Relaxed point defects in HfO2 (Pbcn)

Each is one defect in a periodic cell, named by the atoms that it adds and removes. Nearby atoms may have rearranged, and its site needn't be the most stable one. Unless it was free, the lattice is the bulk crystal's, which may come from another functional.

Hf in place of one O atom (Hf33O63, charge +1, atomic moments summing to 0.8 μB), loosely relaxed in r2SCAN:
96
Lattice="9.8072 -5.7415 0 9.8072 5.7415 0 0 -5.7415 10.4457" pbc="T T T"
O 18.47 -0.703 0.331
O 8.444 -3.504 0.385
O 13.325 -3.517 0.449
O 13.608 -0.674 0.443
O 3.831 -0.638 0.391
O 8.747 -0.622 0.414
O 13.34 2.233 0.405
O 8.442 2.256 0.364
Hf 9.774 -4.855 1.091
Hf 4.933 0.999 1.247
Hf 9.845 1.082 1.227
Hf 17.12 -1.878 1.288
Hf 2.459 -1.845 1.28
Hf 7.373 -1.848 1.274
Hf 14.667 0.983 1.281
Hf 12.208 -1.905 1.386
O 6.217 -3.472 2.127
O 1.08 -0.62 2.157
O 6.041 -0.621 2.179
O 15.825 -0.599 2.213
O 10.983 -0.491 2.16
O 6.251 2.246 2.181
O 11.16 2.297 2.207
O 3.849 0.56 2.936
O 8.656 -5.119 2.98
O 13.419 -2.285 3.05
O 3.569 -2.232 3
O 18.252 -2.227 2.994
O 13.628 0.642 3.039
O 8.722 0.733 2.952
O 8.408 -2.147 3.074
Hf 9.932 -3.514 3.675
Hf 9.803 -6.793 3.874
Hf 7.174 -3.886 3.859
Hf 4.924 -1.002 3.879
Hf 14.727 -0.984 3.934
Hf 9.856 -0.735 3.888
Hf 7.349 1.888 3.907
Hf 12.293 1.914 3.903
Hf 12.63 -3.909 4.052
O 5.995 -5.149 4.85
O 10.93 -5.024 4.772
O 6.219 -2.268 4.81
O 1.382 -2.186 4.799
O 16.083 -2.231 4.797
O 6.01 0.629 4.792
O 11.178 -2.201 4.871
O 10.951 0.734 4.866
O 8.528 -3.537 5.513
O 8.747 -6.375 5.612
O 13.574 -6.282 5.571
O 18.269 -3.479 5.617
O 3.575 -3.446 5.634
O 8.707 -0.584 5.633
O 13.6 -0.586 5.629
O 13.479 -3.407 5.807
Hf 7.375 -7.586 6.52
Hf 12.289 -7.584 6.519
Hf 4.885 -4.726 6.546
Hf 7.379 -1.862 6.484
Hf 12.261 -1.821 6.534
Hf 9.803 -4.784 6.61
Hf 14.782 -4.768 6.562
Hf 9.796 1.057 6.577
O 5.999 -6.374 7.403
O 10.919 -6.365 7.422
O 1.358 -3.453 7.436
O 6.293 -3.513 7.367
O 11.148 -3.49 7.416
O 16.088 -3.489 7.414
O 6.025 -0.665 7.414
O 10.894 -0.596 7.41
O 8.482 -8.006 8.226
O 13.369 -7.982 8.244
O 13.629 -5.132 8.244
O 8.473 -2.297 8.173
O 8.686 -5.163 8.252
O 3.814 -5.106 8.253
O 18.511 -5.129 8.266
O 13.325 -2.219 8.296
Hf 4.913 -6.769 9.12
Hf 2.473 -3.867 9.141
Hf 7.344 -3.885 9.109
Hf 12.275 -3.877 9.111
Hf 17.15 -3.884 9.132
Hf 9.815 -1.083 9.071
Hf 9.825 -6.796 9.162
Hf 14.698 -6.756 9.16
O 1.155 -5.182 9.946
O 6.281 -7.974 10.008
O 6.019 -5.128 9.997
O 10.907 -5.119 9.972
O 15.796 -5.124 10.021
O 6.231 -2.278 10.011
O 11.133 -2.284 10.042
O 11.145 -8.028 10.095

Hf in place of one O atom (Hf33O63, charge +5, atomic moments summing to 0.5 μB), loosely relaxed in r2SCAN:
96
Lattice="9.8072 -5.7415 0 9.8072 5.7415 0 0 -5.7415 10.4457" pbc="T T T"
O 18.477 -0.67 0.343
O 8.435 2.29 0.348
O 8.484 -3.497 0.425
O 3.83 -0.635 0.388
O 8.764 -0.603 0.422
O 13.642 -0.62 0.394
O 13.356 2.256 0.366
O 13.307 -3.508 0.5
Hf 9.73 -4.945 1.082
Hf 4.952 0.991 1.218
Hf 9.86 1.127 1.157
Hf 17.073 -1.883 1.295
Hf 2.459 -1.845 1.265
Hf 7.408 -1.822 1.265
Hf 12.351 -1.769 1.304
Hf 14.684 1.026 1.252
O 6.222 -3.447 2.15
O 1.092 -0.571 2.192
O 6.088 -0.608 2.187
O 10.956 -0.565 2.176
O 6.209 2.295 2.189
O 11.164 2.298 2.215
O 15.85 -0.536 2.28
O 3.876 0.508 2.906
O 8.712 0.804 2.916
O 8.747 -4.953 3.041
O 3.602 -2.254 2.97
O 8.618 -2.158 3.036
O 18.229 -2.168 2.991
O 13.594 0.588 2.987
O 13.303 -2.387 3.054
Hf 9.823 -6.837 3.905
Hf 6.984 -4.037 3.857
Hf 14.639 -1.052 3.935
Hf 4.966 -1.032 3.856
Hf 9.84 -0.485 3.887
Hf 7.308 1.939 3.919
Hf 12.342 1.939 3.89
Hf 9.816 -3.433 3.963
Hf 12.682 -4.093 4.086
O 6.292 -2.33 4.745
O 11.128 -2.172 4.714
O 10.911 -4.98 4.769
O 1.41 -2.174 4.815
O 16.043 -2.237 4.819
O 6.015 0.617 4.782
O 5.904 -5.227 4.882
O 10.943 0.804 4.893
O 13.519 -6.185 5.478
O 8.519 -3.602 5.477
O 8.752 -6.365 5.612
O 18.266 -3.463 5.605
O 3.616 -3.408 5.624
O 8.715 -0.582 5.608
O 13.527 -0.586 5.611
O 13.488 -3.401 5.714
Hf 7.361 -7.581 6.537
Hf 12.33 -7.58 6.528
Hf 7.37 -1.855 6.471
Hf 4.839 -4.742 6.604
Hf 14.812 -4.737 6.558
Hf 12.246 -1.815 6.556
Hf 9.778 1.123 6.639
Hf 9.796 -4.883 6.735
O 6.289 -3.515 7.339
O 5.978 -6.376 7.412
O 11.149 -3.498 7.368
O 16.092 -3.478 7.44
O 6.017 -0.664 7.359
O 10.877 -0.601 7.387
O 10.927 -6.388 7.453
O 1.37 -3.431 7.475
O 8.485 -2.335 8.116
O 8.509 -8.043 8.216
O 13.642 -5.141 8.204
O 13.314 -2.228 8.237
O 13.382 -7.998 8.265
O 8.667 -5.213 8.309
O 18.5 -5.161 8.28
O 3.783 -5.139 8.283
Hf 9.811 -1.125 9.034
Hf 4.915 -6.804 9.132
Hf 14.741 -6.751 9.102
Hf 7.319 -3.886 9.1
Hf 12.289 -3.893 9.09
Hf 9.837 -6.865 9.208
Hf 2.476 -3.877 9.174
Hf 17.167 -3.877 9.151
O 6.308 -7.981 10.038
O 1.122 -5.197 9.972
O 6.017 -5.15 9.984
O 10.947 -5.158 9.966
O 15.822 -5.136 10.028
O 6.224 -2.28 10.002
O 11.118 -2.313 10.038
O 11.151 -8.059 10.188

Hf in place of one O atom (Hf33O63, charge +7, atomic moments summing to 0.9 μB), loosely relaxed in r2SCAN:
96
Lattice="9.8072 -5.7415 0 9.8072 5.7415 0 0 -5.7415 10.4457" pbc="T T T"
O 18.41 -0.687 0.258
O 8.362 2.376 0.267
O 8.523 -3.468 0.442
O 3.843 -0.651 0.365
O 13.648 -0.628 0.367
O 13.344 2.257 0.37
O 13.337 -3.562 0.477
O 8.87 -0.573 0.524
Hf 9.665 -5.034 1.011
Hf 9.778 1.336 1.054
Hf 4.986 0.929 1.236
Hf 12.525 -1.937 1.273
Hf 16.983 -1.856 1.261
Hf 2.478 -1.846 1.253
Hf 7.439 -1.813 1.273
Hf 14.653 1.02 1.27
O 6.211 -3.458 2.142
O 10.891 -6.291 2.159
O 6.105 -0.61 2.197
O 6.215 2.291 2.17
O 11.162 2.25 2.226
O 15.779 -0.561 2.267
O 10.819 -1.851 2.58
O 3.619 -2.297 2.949
O 18.23 -2.141 2.923
O 3.845 0.43 2.857
O 13.437 0.474 2.935
O 8.788 0.826 2.867
O 8.819 -4.888 2.996
O 13.315 -2.542 3.115
O 8.408 -2.163 3.139
Hf 7.034 -3.981 3.841
Hf 4.977 -1.062 3.83
Hf 9.814 -6.811 3.88
Hf 9.88 -3.338 3.882
Hf 14.614 -1.072 3.949
Hf 12.339 1.943 3.901
Hf 7.321 1.986 3.905
Hf 9.734 -0.472 3.988
Hf 12.842 -4.304 4.302
O 10.945 -4.903 4.654
O 5.965 0.684 4.738
O 5.87 -5.184 4.805
O 6.257 -2.328 4.772
O 16.08 -2.205 4.812
O 1.41 -2.132 4.8
O 11.049 -2.11 4.928
O 10.91 0.812 4.875
O 13.477 -6.067 5.418
O 8.592 -3.517 5.419
O 8.774 -6.288 5.59
O 3.61 -3.353 5.619
O 18.29 -3.407 5.581
O 13.515 -0.551 5.598
O 8.642 -0.48 5.6
O 13.569 -3.334 5.824
Hf 7.414 -7.531 6.542
Hf 12.313 -7.54 6.535
Hf 4.836 -4.725 6.549
Hf 7.356 -1.855 6.455
Hf 14.907 -4.682 6.598
Hf 12.282 -1.769 6.615
Hf 9.769 -4.795 6.744
Hf 9.764 1.183 6.668
O 6.287 -3.499 7.287
O 6.029 -0.645 7.34
O 6.004 -6.336 7.386
O 11.151 -3.452 7.403
O 10.876 -0.544 7.385
O 10.937 -6.31 7.458
O 1.373 -3.374 7.464
O 16.14 -3.414 7.468
O 8.49 -2.359 8.062
O 8.56 -8.014 8.225
O 3.792 -5.138 8.245
O 13.655 -5.122 8.177
O 13.373 -7.987 8.256
O 8.691 -5.185 8.338
O 18.496 -5.15 8.278
O 13.3 -2.213 8.318
Hf 7.255 -3.881 9.042
Hf 9.815 -1.162 8.98
Hf 4.952 -6.796 9.114
Hf 14.729 -6.72 9.075
Hf 2.471 -3.905 9.126
Hf 12.301 -3.911 9.097
Hf 9.889 -6.838 9.242
Hf 17.184 -3.853 9.18
O 6.347 -7.953 10.042
O 1.125 -5.221 9.95
O 6.04 -5.164 9.989
O 15.813 -5.111 10.039
O 6.172 -2.288 9.962
O 10.984 -5.167 10.057
O 11.03 -2.379 10.103
O 11.207 -8.064 10.21

Hf in place of one O atom (Hf33O63, charge -1, atomic moments summing to 0.7 μB), loosely relaxed in r2SCAN:
96
Lattice="9.8072 -5.7415 0 9.8072 5.7415 0 0 -5.7415 10.4457" pbc="T T T"
O 18.513 -0.719 0.311
O 13.407 -3.514 0.372
O 3.817 -0.66 0.396
O 8.703 -0.613 0.398
O 13.659 -0.613 0.395
O 8.468 2.216 0.432
O 13.403 2.221 0.355
O 8.606 -3.446 0.604
Hf 10.024 -5.004 1.164
Hf 2.533 -1.956 1.285
Hf 12.291 -2.013 1.325
Hf 17.17 -1.867 1.283
Hf 7.327 -1.841 1.299
Hf 4.93 0.987 1.294
Hf 9.832 0.968 1.281
Hf 14.716 0.958 1.288
O 6.255 -3.5 2.164
O 1.146 -0.791 2.187
O 10.777 -0.822 2.175
O 5.971 -0.609 2.186
O 15.848 -0.618 2.212
O 11.232 2.137 2.176
O 6.271 2.244 2.185
Hf 9.964 -2.912 2.629
O 8.826 -4.921 3.026
O 3.592 -2.279 3.03
O 13.493 -2.309 3.031
O 18.233 -2.141 3.048
O 3.795 0.557 2.956
O 13.612 0.61 3.026
O 8.709 0.767 3.024
O 8.091 -1.964 3.249
Hf 9.829 -6.675 3.935
Hf 12.331 -3.933 3.872
Hf 7.298 -3.83 3.919
Hf 4.917 -0.999 3.92
Hf 14.718 -0.997 3.924
Hf 12.283 1.869 3.939
Hf 7.33 1.958 3.931
Hf 9.664 -0.745 4.064
O 11.05 -2.295 4.673
O 6.003 -5.115 4.826
O 1.368 -2.215 4.778
O 6.007 0.656 4.788
O 10.943 -5.154 4.886
O 6.11 -2.301 4.918
O 16.056 -2.23 4.869
O 10.92 0.697 4.888
O 8.7 -6.367 5.646
O 13.623 -6.318 5.62
O 8.418 -3.489 5.644
O 18.269 -3.473 5.65
O 13.583 -0.607 5.616
O 3.543 -3.481 5.651
O 13.369 -3.478 5.691
O 8.619 -0.559 5.791
Hf 12.215 -1.896 6.407
Hf 12.27 -7.548 6.504
Hf 4.901 -4.718 6.523
Hf 9.786 -4.719 6.518
Hf 14.756 -4.701 6.546
Hf 7.376 -7.605 6.582
Hf 7.299 -1.897 6.555
Hf 9.79 1.076 6.624
O 10.875 -0.647 7.334
O 5.995 -6.381 7.412
O 10.919 -6.336 7.417
O 11.118 -3.467 7.415
O 1.374 -3.448 7.406
O 6.003 -0.614 7.422
O 6.247 -3.532 7.466
O 16.129 -3.521 7.495
O 13.417 -7.969 8.179
O 3.831 -5.107 8.241
O 8.701 -5.134 8.237
O 13.635 -5.102 8.235
O 8.441 -2.293 8.237
O 13.313 -2.216 8.199
O 8.508 -8.005 8.271
O 18.563 -5.098 8.332
Hf 4.875 -6.77 9.107
Hf 9.858 -6.741 9.137
Hf 14.719 -6.748 9.147
Hf 12.269 -3.874 9.087
Hf 2.49 -3.84 9.108
Hf 9.849 -1.101 9.053
Hf 7.365 -3.919 9.16
Hf 17.246 -3.854 9.255
O 1.213 -5.213 9.848
O 11.285 -7.898 9.898
O 6.268 -7.983 10.015
O 6.011 -5.155 10.028
O 10.916 -5.091 10.007
O 15.878 -5.123 10.045
O 6.255 -2.27 10.027
O 11.179 -2.283 10.032

Hf in place of one O atom (Hf33O63, charge -3, atomic moments summing to 0.8 μB), loosely relaxed in r2SCAN:
96
Lattice="9.8072 -5.7415 0 9.8072 5.7415 0 0 -5.7415 10.4457" pbc="T T T"
O 18.513 -0.75 0.312
O 13.413 2.208 0.35
O 13.426 -3.516 0.367
O 3.815 -0.661 0.4
O 8.692 -0.607 0.386
O 13.673 -0.625 0.404
O 8.469 2.207 0.436
O 8.633 -3.441 0.629
Hf 10.022 -4.999 1.161
Hf 2.537 -1.971 1.273
Hf 7.335 -1.869 1.297
Hf 17.178 -1.875 1.299
Hf 9.835 0.947 1.287
Hf 14.716 0.938 1.283
Hf 4.926 0.979 1.307
Hf 12.255 -2.064 1.35
O 1.117 -0.86 2.139
O 6.24 -3.498 2.165
O 10.771 -0.808 2.157
O 5.978 -0.612 2.192
O 15.862 -0.613 2.221
O 11.244 2.118 2.164
O 6.278 2.239 2.19
Hf 9.958 -2.934 2.611
O 8.794 -4.939 3.026
O 3.59 -2.27 3.027
O 13.532 -2.285 3.037
O 3.798 0.568 2.967
O 13.623 0.627 3.036
O 8.713 0.783 3.032
O 18.238 -2.133 3.062
O 8.097 -1.967 3.28
Hf 12.283 -3.867 3.815
Hf 9.852 -6.618 3.912
Hf 7.298 -3.817 3.913
Hf 4.906 -0.976 3.918
Hf 14.719 -0.984 3.937
Hf 12.283 1.882 3.937
Hf 7.34 1.968 3.94
Hf 9.666 -0.752 4.054
O 11.01 -2.301 4.692
O 6.002 -5.097 4.836
O 1.372 -2.204 4.767
O 6.014 0.663 4.787
O 10.951 -5.162 4.92
O 6.099 -2.29 4.917
O 16.063 -2.217 4.87
O 10.927 0.704 4.866
O 13.629 -6.333 5.64
O 13.581 -0.603 5.627
O 8.703 -6.379 5.653
O 3.542 -3.481 5.653
O 8.408 -3.498 5.652
O 13.385 -3.489 5.703
O 18.273 -3.478 5.662
O 8.607 -0.561 5.788
Hf 12.213 -1.926 6.387
Hf 12.259 -7.549 6.501
Hf 4.895 -4.715 6.529
Hf 9.782 -4.727 6.515
Hf 14.758 -4.698 6.543
Hf 7.294 -1.897 6.548
Hf 7.378 -7.616 6.589
Hf 9.796 1.049 6.617
O 10.873 -0.658 7.327
O 5.995 -6.378 7.405
O 10.915 -6.338 7.422
O 1.373 -3.455 7.399
O 11.118 -3.48 7.414
O 6.005 -0.622 7.427
O 6.241 -3.53 7.471
O 16.131 -3.525 7.489
O 13.419 -7.965 8.173
O 3.825 -5.098 8.245
O 8.693 -5.131 8.239
O 13.64 -5.104 8.244
O 8.441 -2.293 8.231
O 13.311 -2.212 8.209
O 8.509 -7.999 8.278
O 18.57 -5.104 8.326
Hf 4.872 -6.76 9.105
Hf 9.856 -6.734 9.143
Hf 12.273 -3.87 9.08
Hf 2.478 -3.829 9.122
Hf 9.847 -1.092 9.053
Hf 14.716 -6.751 9.155
Hf 7.367 -3.912 9.165
Hf 17.262 -3.839 9.283
O 1.217 -5.222 9.833
O 11.286 -7.883 9.87
O 6.267 -7.954 9.986
O 6.001 -5.135 10.016
O 10.912 -5.079 9.998
O 15.883 -5.123 10.042
O 6.264 -2.263 10.031
O 11.181 -2.286 10.018

One Hf vacancy (Hf63O128, charge -4), loosely relaxed in r2SCAN:
191
Lattice="-9.8072 0 -10.4457 -9.8072 0 10.4457 -9.8072 11.4829 0" pbc="T T T"
Hf -12.21 3.811 -9.192
Hf -14.713 6.733 -9.118
Hf -17.173 9.64 -9.146
O -13.381 2.241 -8.258
O -13.64 5.11 -8.257
O -18.235 7.935 -8.26
O -18.363 10.761 -8.13
O -11.205 3.536 -7.386
O -15.82 6.375 -7.406
O -16.025 9.208 -7.423
O -11.081 0.495 -7.211
Hf -12.243 1.858 -6.557
Hf -19.623 10.578 -6.65
Hf -14.703 4.738 -6.548
Hf -17.178 7.636 -6.514
O -13.649 0.643 -5.639
O -8.697 0.631 -5.595
O -13.398 3.523 -5.593
O -8.46 3.511 -5.591
O -18.518 6.36 -5.631
O -13.608 6.376 -5.639
O -18.264 9.223 -5.615
O -13.345 9.242 -5.641
O -16.07 2.241 -4.815
O -11.174 2.242 -4.784
O -15.815 5.118 -4.813
O -10.895 5.104 -4.823
O -20.988 7.95 -4.786
O -16.06 7.981 -4.791
O -15.806 10.845 -4.805
O -20.659 10.807 -4.706
Hf -14.711 1.017 -3.917
Hf -9.824 0.988 -3.927
Hf -4.904 1.021 -3.917
Hf -17.16 3.884 -3.906
Hf -12.262 3.884 -3.928
Hf -7.342 3.859 -3.917
Hf -19.62 6.732 -3.909
Hf -14.711 6.736 -3.917
Hf -9.803 6.732 -3.925
Hf -22.042 9.616 -3.92
Hf -17.188 9.623 -3.937
Hf -12.234 9.623 -3.897
O -18.248 2.242 -3.05
O -13.352 2.241 -3.019
O -8.462 2.235 -3.01
O -18.528 5.104 -3.01
O -13.608 5.118 -3.021
O -8.709 5.1 -3.024
O -23.174 7.981 -3.009
O -18.275 7.979 -3.015
O -13.362 7.981 -3.043
O -13.616 10.845 -3.029
O -23.407 10.854 -3.034
O -18.49 10.862 -2.98
O -15.772 0.644 -2.194
O -10.899 0.632 -2.164
O -6.006 0.629 -2.203
O -16.024 3.523 -2.241
O -11.166 3.502 -2.191
O -6.271 3.497 -2.174
O -20.725 6.366 -2.195
O -15.814 6.376 -2.195
O -10.904 6.359 -2.203
O -20.965 9.233 -2.18
O -16.077 9.242 -2.193
O -11.158 9.223 -2.22
Hf -17.179 1.858 -1.276
Hf -12.259 1.868 -1.306
Hf -7.36 1.851 -1.311
Hf -19.633 4.704 -1.274
Hf -14.719 4.738 -1.285
Hf -9.809 4.729 -1.311
Hf -22.071 7.6 -1.299
Hf -17.166 7.609 -1.306
Hf -12.244 7.636 -1.32
Hf -24.521 10.49 -1.317
Hf -19.616 10.473 -1.3
Hf -14.706 10.466 -1.311
O -18.341 0.495 -0.623
O -13.594 0.628 -0.408
O -8.706 0.623 -0.4
O -3.839 0.631 -0.425
O -18.218 3.535 -0.447
O -13.35 3.5 -0.409
O -8.467 3.487 -0.41
O -3.625 3.512 -0.435
O -8.711 6.35 -0.414
O -23.434 6.382 -0.417
O -18.529 6.388 -0.423
O -13.602 6.375 -0.427
O -18.268 9.24 -0.401
O -13.397 9.209 -0.41
O -8.477 9.184 -0.395
O -23.16 9.252 -0.42
O -21.016 2.418 0.288
O -11.058 10.762 0.296
O -16.041 2.242 0.424
O -11.152 2.241 0.412
O -6.281 2.23 0.423
O -15.783 5.11 0.423
O -10.899 5.093 0.416
O -6.026 5.116 0.41
O -20.726 5.18 0.414
O -11.187 7.935 0.426
O -25.853 7.954 0.396
O -20.969 8.005 0.409
O -16.074 7.983 0.421
O -25.565 10.839 0.428
O -20.713 10.856 0.422
O -15.827 10.853 0.397
Hf -14.713 1.004 1.313
Hf -9.807 1.008 1.306
Hf -4.902 1.004 1.299
Hf -12.256 3.872 1.311
Hf -7.359 3.872 1.301
Hf -14.708 6.734 1.284
Hf -9.807 6.746 1.306
Hf -19.615 6.767 1.306
Hf -22.074 9.623 1.301
Hf -17.155 9.623 1.311
Hf -12.248 9.641 1.311
Hf -17.212 3.812 1.357
O -13.334 2.23 2.189
O -8.463 2.241 2.2
O -13.589 5.116 2.201
O -8.716 5.092 2.196
O -18.504 5.18 2.198
O -23.155 7.982 2.19
O -18.26 8.005 2.202
O -13.376 7.955 2.216
O -13.665 10.839 2.184
O -23.402 10.853 2.214
O -18.517 10.856 2.19
O -18.213 2.418 2.323
O -15.776 0.631 3.037
O -10.909 0.623 3.012
O -6.021 0.628 3.02
O -15.991 3.513 3.046
O -11.149 3.488 3.022
O -6.265 3.5 3.021
O -10.904 6.35 3.026
O -20.7 6.389 3.034
O -15.795 6.382 3.028
O -20.962 9.24 3.013
O -11.138 9.185 3.006
O -16.069 9.252 3.032
Hf -17.201 1.859 3.869
Hf -12.255 1.851 3.923
Hf -7.356 1.868 3.918
Hf -19.596 4.704 3.886
Hf -14.695 4.748 3.921
Hf -9.806 4.729 3.923
Hf -22.063 7.609 3.918
Hf -17.158 7.6 3.911
Hf -12.247 7.613 3.901
Hf -24.523 10.466 3.923
Hf -19.613 10.473 3.912
Hf -14.708 10.49 3.928
O -13.608 0.629 4.815
O -8.716 0.632 4.776
O -13.344 3.498 4.786
O -8.449 3.502 4.803
O -18.505 6.367 4.806
O -13.602 6.386 4.823
O -18.264 9.233 4.792
O -13.342 9.257 4.803
O -11.152 2.235 5.621
O -15.804 5.115 5.643
O -10.906 5.1 5.636
O -20.954 7.979 5.627
O -16.055 7.981 5.62
O -20.739 10.862 5.592
O -15.822 10.854 5.645
O -16.056 2.253 5.661
Hf -9.791 0.988 6.539
Hf -12.273 3.859 6.529
Hf -14.711 6.753 6.529
Hf -17.187 9.615 6.532
O -18.57 10.807 7.318
O -13.366 2.252 7.396
O -13.619 5.115 7.415
O -18.242 7.951 7.398
O -10.918 0.63 8.206
O -11.155 3.511 8.203
O -15.82 6.385 8.234
O -16.08 9.256 8.254
Hf -14.727 4.748 9.137
Hf -12.221 1.859 9.188
Hf -17.175 7.613 9.156
Hf -19.606 10.577 9.261

One interstitial O atom (Hf64O129, charge -2), relaxed in r2SCAN:
193
Lattice="-9.8072 0 -10.4457 -9.8072 0 10.4457 -9.8072 11.4829 0" pbc="T T T"
Hf -12.236 3.822 -9.185
Hf -14.725 6.717 -9.118
Hf -17.161 9.655 -9.14
Hf -9.904 1.15 -9.039
O -13.629 5.069 -8.337
O -18.533 10.873 -8.254
O -13.395 2.262 -8.23
O -18.249 7.99 -8.247
O -10.785 3.085 -7.835
O -10.969 0.545 -7.379
O -15.768 6.318 -7.398
O -16.056 9.234 -7.422
Hf -17.124 7.56 -6.551
Hf -19.612 10.449 -6.551
Hf -12.272 1.937 -6.521
Hf -14.466 4.571 -6.49
Hf -10.076 4.612 -6.513
O -12.25 4.084 -6.256
O -13.519 0.485 -5.687
O -8.697 0.61 -5.652
O -8.523 3.479 -5.657
O -13.593 6.34 -5.642
O -18.502 6.362 -5.638
O -18.248 9.215 -5.644
O -13.36 9.237 -5.633
O -13.898 2.929 -5.217
O -11.158 2.178 -4.787
O -15.749 5.049 -4.836
O -16.055 7.949 -4.813
O -20.965 7.968 -4.825
O -20.663 10.807 -4.788
O -15.811 10.838 -4.819
O -16.271 2.14 -4.739
O -10.784 5.094 -4.616
Hf -14.62 1.16 -4.055
Hf -12.308 3.814 -4.023
Hf -7.4 3.886 -3.957
Hf -9.78 0.968 -3.922
Hf -4.936 0.996 -3.932
Hf -17.156 3.879 -3.941
Hf -19.616 6.75 -3.926
Hf -14.707 6.698 -3.93
Hf -9.776 6.753 -3.929
Hf -22.071 9.628 -3.932
Hf -17.159 9.586 -3.939
Hf -12.254 9.614 -3.897
O -23.389 10.897 -3.07
O -8.458 2.244 -3.03
O -18.321 2.279 -2.982
O -18.523 5.115 -3.04
O -13.599 5.085 -3.038
O -8.64 5.149 -2.98
O -23.162 7.989 -3.036
O -18.257 7.971 -3.026
O -13.349 7.963 -3.037
O -18.488 10.833 -3.022
O -13.621 10.858 -3.02
O -13.322 2.228 -2.908
O -10.867 0.624 -2.188
O -6.015 0.635 -2.2
O -15.765 0.693 -2.239
O -16.073 3.513 -2.212
O -11.157 3.52 -2.219
O -6.267 3.516 -2.221
O -20.713 6.372 -2.207
O -15.805 6.353 -2.206
O -10.862 6.416 -2.162
O -20.96 9.241 -2.21
O -16.064 9.226 -2.202
O -11.164 9.274 -2.178
Hf -24.499 10.561 -1.37
Hf -17.162 1.85 -1.311
Hf -12.2 1.88 -1.287
Hf -7.358 1.899 -1.305
Hf -19.621 4.706 -1.337
Hf -14.694 4.705 -1.311
Hf -9.808 4.741 -1.325
Hf -22.074 7.608 -1.305
Hf -17.162 7.584 -1.309
Hf -12.246 7.613 -1.312
Hf -19.604 10.464 -1.31
Hf -14.729 10.47 -1.304
O -13.576 0.643 -0.397
O -8.698 0.632 -0.416
O -3.842 0.63 -0.42
O -18.563 0.688 -0.381
O -18.265 3.513 -0.406
O -13.33 3.512 -0.387
O -8.439 3.52 -0.401
O -3.56 3.499 -0.443
O -23.432 6.382 -0.43
O -18.518 6.352 -0.412
O -13.608 6.371 -0.424
O -8.694 6.399 -0.408
O -18.259 9.225 -0.419
O -13.364 9.248 -0.415
O -23.153 9.272 -0.448
O -8.449 9.275 -0.409
O -21.021 2.206 0.27
O -6.253 2.24 0.419
O -16.033 2.27 0.381
O -11.121 2.265 0.45
O -20.733 5.097 0.373
O -15.802 5.11 0.407
O -10.89 5.122 0.416
O -6.018 5.115 0.392
O -25.875 7.988 0.431
O -20.976 7.958 0.42
O -16.066 7.974 0.406
O -11.157 7.996 0.417
O -20.701 10.846 0.411
O -15.833 10.845 0.414
O -25.618 10.883 0.386
O -10.928 10.892 0.444
Hf -14.713 1.023 1.286
Hf -9.791 0.997 1.307
Hf -4.922 0.986 1.319
Hf -17.185 3.897 1.318
Hf -12.24 3.894 1.318
Hf -7.32 3.881 1.339
Hf -19.615 6.686 1.316
Hf -14.71 6.74 1.296
Hf -9.791 6.762 1.291
Hf -22.075 9.607 1.277
Hf -17.169 9.594 1.316
Hf -12.255 9.627 1.306
O -18.132 2.182 2.142
O -13.349 2.243 2.193
O -8.452 2.247 2.192
O -18.587 5.061 2.218
O -13.608 5.12 2.203
O -8.688 5.124 2.199
O -23.171 7.978 2.195
O -18.28 7.954 2.193
O -13.362 7.972 2.194
O -23.414 10.846 2.188
O -18.514 10.841 2.204
O -13.647 10.828 2.167
O -15.793 0.624 3.023
O -10.91 0.619 3.018
O -6.005 0.615 3.039
O -16.064 3.505 3.03
O -11.155 3.497 3.039
O -20.768 6.313 3.022
O -15.824 6.361 3.012
O -10.901 6.359 3.007
O -20.971 9.227 3.015
O -16.08 9.215 3.017
O -11.161 9.205 3.019
O -6.205 3.478 3.051
Hf -17.165 1.863 3.904
Hf -12.261 1.856 3.91
Hf -7.367 1.855 3.917
Hf -14.723 4.738 3.915
Hf -9.8 4.742 3.905
Hf -22.075 7.622 3.916
Hf -17.198 7.568 3.926
Hf -12.259 7.582 3.908
Hf -14.704 10.438 3.929
Hf -24.511 10.474 3.9
Hf -19.624 10.463 3.924
O -13.616 0.624 4.806
O -8.741 0.617 4.795
O -13.364 3.498 4.783
O -8.471 3.501 4.791
O -18.559 6.343 4.777
O -13.615 6.354 4.81
O -18.267 9.236 4.813
O -13.366 9.18 4.81
O -16.076 2.247 5.626
O -11.171 2.24 5.63
O -15.828 5.122 5.628
O -10.911 5.121 5.619
O -20.967 7.983 5.632
O -16.071 7.988 5.625
O -20.72 10.844 5.636
O -15.786 10.866 5.622
Hf -9.801 1.019 6.529
Hf -12.273 3.892 6.499
Hf -14.717 6.766 6.521
Hf -17.147 9.656 6.529
O -13.4 2.26 7.362
O -13.622 5.121 7.402
O -18.227 8.009 7.422
O -18.503 10.887 7.441
O -10.937 0.619 8.212
O -11.192 3.501 8.211
O -15.794 6.402 8.246
O -16.048 9.279 8.242
Hf -12.317 1.838 9.069
Hf -14.722 4.749 9.123
Hf -17.151 7.634 9.144
Hf -19.616 10.543 9.191
